Relaxed structures: Na2CdS2

In Na2CdS2, every S atom was replaced by Se or Te. Each began in the structure of Na2CdS2, and the atoms and the lattice relaxed within its symmetry.

Na2CdS2 (P3m1), relaxed in PBEsol (VASP):
{"group": "P3m1", "cell": {"a": 4.34, "c": 6.695}, "sites": [["Cd", "1a", 0, 0, 0.7112], ["Na", "1b", "1/3", "2/3", 0], ["Na", "1c", "2/3", "1/3", 0.3131], ["S", "1a", 0, 0, 0.0923], ["S", "1b", "1/3", "2/3", 0.5811]]}

Na2CdS2 (P3m1), relaxed in SOGGA (VASP):
{"group": "P3m1", "cell": {"a": 4.33, "c": 6.642}, "sites": [["Cd", "1a", 0, 0, 0.7103], ["Na", "1b", "1/3", "2/3", 0.0005], ["Na", "1c", "2/3", "1/3", 0.314], ["S", "1a", 0, 0, 0.0931], ["S", "1b", "1/3", "2/3", 0.5798]]}

Na2CdS2 (P3m1), relaxed in MS2 (VASP):
{"group": "P3m1", "cell": {"a": 4.341, "c": 6.771}, "sites": [["Cd", "1a", 0, 0, 0.7137], ["Na", "1b", "1/3", "2/3", 0.998], ["Na", "1c", "2/3", "1/3", 0.3089], ["S", "1a", 0, 0, 0.0929], ["S", "1b", "1/3", "2/3", 0.5841]]}

Na2CdSe2 (P3m1), relaxed in PBEsol (VASP):
{"group": "P3m1", "cell": {"a": 4.51, "c": 6.983}, "sites": [["Cd", "1a", 0, 0, 0.7155], ["Na", "1b", "1/3", "2/3", 0.9941], ["Na", "1c", "2/3", "1/3", 0.3126], ["Se", "1a", 0, 0, 0.0973], ["Se", "1b", "1/3", "2/3", 0.5782]]}

Na2CdSe2 (P3m1), relaxed in SOGGA (VASP):
{"group": "P3m1", "cell": {"a": 4.499, "c": 6.924}, "sites": [["Cd", "1a", 0, 0, 0.7147], ["Na", "1b", "1/3", "2/3", 0.9943], ["Na", "1c", "2/3", "1/3", 0.3135], ["Se", "1a", 0, 0, 0.0985], ["Se", "1b", "1/3", "2/3", 0.5767]]}

Na2CdTe2 (P3m1), relaxed in PBEsol (VASP):
{"group": "P3m1", "cell": {"a": 4.792, "c": 7.511}, "sites": [["Cd", "1a", 0, 0, 0.7222], ["Na", "1b", "1/3", "2/3", 0.9852], ["Na", "1c", "2/3", "1/3", 0.3103], ["Te", "1a", 0, 0, 0.1022], ["Te", "1b", "1/3", "2/3", 0.5779]]}

Na2CdTe2 (P3m1), relaxed in SOGGA (VASP):
{"group": "P3m1", "cell": {"a": 4.778, "c": 7.433}, "sites": [["Cd", "1a", 0, 0, 0.721], ["Na", "1b", "1/3", "2/3", 0.9856], ["Na", "1c", "2/3", "1/3", 0.3121], ["Te", "1a", 0, 0, 0.1036], ["Te", "1b", "1/3", "2/3", 0.5754]]}

Na2CdTe2 (P3m1), relaxed in MS2 (VASP):
{"group": "P3m1", "cell": {"a": 4.816, "c": 7.544}, "sites": [["Cd", "1a", 0, 0, 0.7215], ["Na", "1b", "1/3", "2/3", 0.9865], ["Na", "1c", "2/3", "1/3", 0.3097], ["Te", "1a", 0, 0, 0.0997], ["Te", "1b", "1/3", "2/3", 0.5804]]}

Na2CdSe2 (P3m1), held on the lattice of Na2CdS2, relaxed in r2SCAN (VASP):
{"group": "P3m1", "cell": {"a": 4.359, "c": 6.731}, "sites": [["Cd", "1a", 0, 0, 0.714], ["Na", "1b", "1/3", "2/3", 0.9925], ["Na", "1c", "2/3", "1/3", 0.3179], ["Se", "1a", 0, 0, 0.1062], ["Se", "1b", "1/3", "2/3", 0.567]]}

Na2CdSe2 (P3m1), held on the lattice of Na2CdS2, relaxed in PBEsol (VASP):
{"group": "P3m1", "cell": {"a": 4.34, "c": 6.695}, "sites": [["Cd", "1a", 0, 0, 0.7143], ["Na", "1b", "1/3", "2/3", 0.9918], ["Na", "1c", "2/3", "1/3", 0.3179], ["Se", "1a", 0, 0, 0.1082], ["Se", "1b", "1/3", "2/3", 0.5656]]}

Na2CdSe2 (P3m1), held on the lattice of Na2CdS2, relaxed in SOGGA (VASP):
{"group": "P3m1", "cell": {"a": 4.329, "c": 6.643}, "sites": [["Cd", "1a", 0, 0, 0.7134], ["Na", "1b", "1/3", "2/3", 0.9922], ["Na", "1c", "2/3", "1/3", 0.3187], ["Se", "1a", 0, 0, 0.1093], ["Se", "1b", "1/3", "2/3", 0.5641]]}
